Relaxed structures: Pnma SnSe(100) on Pnnm OsP2(010)

4 cells of SnSe(100) on 5 of OsP2(010), with [011] along [101]; the film is strained by +3.5% and −5.0% in the plane and +0.5% along its normal. The learned potential PET-MAD placed the film on the substrate, for up to three pairs of terminations. DFT then relaxed up to 6 Å on each side of the interface, with the rest of the substrate held and the rest of the film rigid, and the same atoms of each slab alone.

The interface (40 Os, 80 P, 32 Se and 32 Sn atoms), relaxed in r2SCAN+rVV10:
184
Lattice="2.9312 5.088 0 -11.7249 5.088 0 0 0 57.6" pbc="T T F"
P -8.794 4.272 6.508
P -5.863 4.272 6.508
P -2.932 4.272 6.508
P -0.001 4.272 6.508
P -8.794 9.36 6.508
Os -4.4 2.612 7.369
Os -1.469 2.612 7.369
Os 1.462 2.612 7.369
Os -7.331 7.7 7.369
Os -4.4 7.7 7.369
P 0 0.874 7.996
P -8.793 5.963 7.996
P -5.862 5.963 7.996
P -2.931 5.963 7.996
P 0 5.963 7.996
P -7.326 3.369 9.459
P -4.395 3.369 9.459
P -1.464 3.369 9.459
P 1.467 3.369 9.459
P -7.326 8.457 9.459
Os 0.001 0.004 10.215
Os -8.793 5.092 10.215
Os -5.862 5.092 10.215
Os -2.931 5.092 10.215
Os 0.001 5.092 10.215
P -1.463 1.694 10.951
P -10.257 6.782 10.951
P -7.326 6.782 10.951
P -4.394 6.782 10.951
P -1.463 6.782 10.951
P -8.794 4.26 12.402
P -5.862 4.26 12.402
P -2.931 4.26 12.402
P 0 4.26 12.402
P -8.794 9.348 12.402
Os -4.397 2.544 13.15
Os -1.466 2.544 13.15
Os 1.466 2.544 13.15
Os -7.328 7.632 13.15
Os -4.397 7.632 13.15
P 0 0.828 13.898
P -8.794 5.916 13.898
P -5.862 5.916 13.898
P -2.931 5.916 13.898
P 0 5.916 13.898
P -7.328 3.372 15.349
P -4.397 3.372 15.349
P -1.466 3.372 15.349
P 1.466 3.372 15.349
P -7.328 8.46 15.349
Os 0 0 16.097
Os -8.794 5.088 16.097
Os -5.862 5.088 16.097
Os -2.931 5.088 16.097
Os 0 5.088 16.097
P -1.466 1.716 16.845
P -10.259 6.804 16.845
P -7.328 6.804 16.845
P -4.397 6.804 16.845
P -1.466 6.804 16.845
P -8.794 4.26 18.296
P -5.862 4.26 18.296
P -2.931 4.26 18.296
P 0 4.26 18.296
P -8.794 9.348 18.296
Os -4.397 2.544 19.044
Os -1.466 2.544 19.044
Os 1.466 2.544 19.044
Os -7.328 7.632 19.044
Os -4.397 7.632 19.044
P 0 0.828 19.793
P -8.794 5.916 19.793
P -5.862 5.916 19.793
P -2.931 5.916 19.793
P 0 5.916 19.793
P -7.328 3.372 21.244
P -4.397 3.372 21.244
P -1.466 3.372 21.244
P 1.466 3.372 21.244
P -7.328 8.46 21.244
Os 0 0 21.992
Os -8.794 5.088 21.992
Os -5.862 5.088 21.992
Os -2.931 5.088 21.992
Os 0 5.088 21.992
P -1.466 1.716 22.74
P -10.259 6.804 22.74
P -7.328 6.804 22.74
P -4.397 6.804 22.74
P -1.466 6.804 22.74
P -5.865 4.244 24.189
P -8.791 4.25 24.194
P -2.932 4.257 24.192
P -0.008 4.25 24.178
P -8.785 9.339 24.179
Os -4.392 2.543 24.94
Os -1.477 2.537 24.941
Os 1.465 2.554 24.915
Os -7.321 7.616 24.96
Os -4.401 7.625 24.952
P 0.002 0.832 25.669
P -8.805 5.918 25.691
P -5.854 5.89 25.701
P -2.929 5.926 25.698
P -0.005 5.896 25.685
P -4.348 3.396 27.128
P -1.498 3.404 27.145
P 1.452 3.39 27.071
P -7.304 8.524 27.134
P -7.347 3.366 27.162
Os -0.013 0.012 27.822
Os -5.862 5.069 27.831
Os -0.011 5.089 27.819
Os -8.806 5.168 27.873
Os -2.939 5.207 27.872
P -7.26 6.76 28.501
P -1.467 1.697 28.56
P -1.415 6.843 28.609
P -10.268 6.87 28.582
P -4.453 6.838 28.698
Sn -9.227 9.02 30.202
Se -5.845 4.033 30.471
Se -0.089 4.423 30.484
Sn -3.322 4.763 30.539
Sn -8.719 4.666 30.619
Se -7.25 7.265 30.845
Sn -2.717 1.952 30.88
Se -11.03 5.902 31.572
Se -3.211 5.742 32.986
Sn -5.652 3.434 33.206
Se -8.23 4.311 33.347
Se -9.643 8.216 33.56
Se -2.051 1.774 33.651
Sn -7.393 6.851 34.033
Sn -11.423 5.481 34.169
Sn -1.16 4.221 34.252
Sn 0.671 2.713 36.568
Sn -5.191 5.257 36.568
Sn -0.794 6.529 36.568
Sn -6.657 9.073 36.568
Se -2.745 3.972 36.928
Se 1.652 5.244 36.928
Se -8.608 6.516 36.928
Se -4.211 7.788 36.928
Se 0.184 2.702 39.297
Se -5.678 5.246 39.297
Se -1.281 6.518 39.297
Se -7.144 9.062 39.297
Sn -2.262 3.989 39.658
Sn 2.135 5.261 39.658
Sn -8.124 6.533 39.658
Sn -3.728 7.805 39.658
Sn -2.592 1.814 42.338
Sn -8.454 4.358 42.338
Sn -4.057 5.63 42.338
Sn -9.92 8.174 42.338
Se -5.038 3.099 42.698
Se -0.641 4.371 42.698
Se -10.901 5.643 42.698
Se -6.504 6.915 42.698
Se -2.106 1.824 45.067
Se -7.968 4.368 45.067
Se -3.572 5.64 45.067
Se -9.434 8.184 45.067
Sn -5.522 3.084 45.427
Sn -1.125 4.356 45.427
Sn -11.384 5.628 45.427
Sn -6.987 6.9 45.427
Sn 0.566 2.779 48.138
Sn -5.297 5.323 48.138
Sn -0.9 6.595 48.138
Sn -6.762 9.139 48.138
Se -2.839 4.039 48.485
Se 1.557 5.311 48.485
Se -8.702 6.583 48.485
Se -4.305 7.855 48.485
Se 0.079 2.767 50.839
Se -5.783 5.311 50.839
Se -1.386 6.583 50.839
Se -7.249 9.127 50.839
Sn -2.381 4.033 51.193
Sn 2.016 5.305 51.193
Sn -8.243 6.577 51.193
Sn -3.846 7.849 51.193

The strained slab of Pnma SnSe(100) alone (32 Se and 32 Sn atoms), relaxed in r2SCAN+rVV10:
64
Lattice="2.9312 5.088 0 -11.7249 5.088 0 0 0 33.6" pbc="T T F"
Sn -2.514 1.792 6.631
Sn -8.376 4.337 6.631
Sn -3.979 5.609 6.631
Sn -9.842 8.152 6.632
Se -4.969 3.04 6.96
Se -0.572 4.311 6.961
Se -10.832 5.583 6.961
Se -6.434 6.856 6.96
Se -2.049 1.769 9.315
Se -7.91 4.314 9.316
Se -3.514 5.585 9.315
Se -9.376 8.129 9.316
Sn -5.455 3.036 9.663
Sn -1.059 4.308 9.663
Sn -11.318 5.58 9.664
Sn -6.921 6.853 9.663
Sn 0.64 2.721 12.369
Sn -5.223 5.265 12.369
Sn -0.826 6.537 12.369
Sn -6.688 9.081 12.369
Se -2.777 3.98 12.729
Se 1.62 5.252 12.729
Se -8.639 6.524 12.729
Se -4.242 7.796 12.729
Se 0.153 2.71 15.098
Se -5.71 5.254 15.098
Se -1.313 6.526 15.098
Se -7.176 9.07 15.098
Sn -2.294 3.997 15.46
Sn 2.103 5.269 15.46
Sn -8.156 6.541 15.46
Sn -3.759 7.813 15.46
Sn -2.623 1.822 18.139
Sn 1.774 3.094 18.139
Sn -8.486 4.366 18.139
Sn -4.089 5.638 18.139
Se -5.07 3.107 18.499
Se -0.673 4.379 18.499
Se -10.932 5.651 18.499
Se -6.535 6.923 18.499
Se -2.138 1.832 20.869
Se -8 4.376 20.869
Se -3.603 5.648 20.869
Se -9.466 8.192 20.869
Sn 0.309 0.548 21.229
Sn -5.553 3.092 21.229
Sn -1.156 4.364 21.229
Sn -7.019 6.908 21.229
Sn 0.534 2.787 23.94
Sn -5.328 5.331 23.94
Sn -0.931 6.603 23.94
Sn -6.794 9.147 23.94
Se -2.871 4.046 24.287
Se 1.526 5.318 24.287
Se -8.733 6.59 24.287
Se -4.337 7.862 24.287
Se 0.048 2.775 26.64
Se -5.815 5.319 26.64
Se -1.418 6.59 26.64
Se -7.28 9.134 26.64
Sn -2.412 4.041 26.995
Sn 1.985 5.313 26.995
Sn -8.275 6.585 26.995
Sn -3.878 7.857 26.995
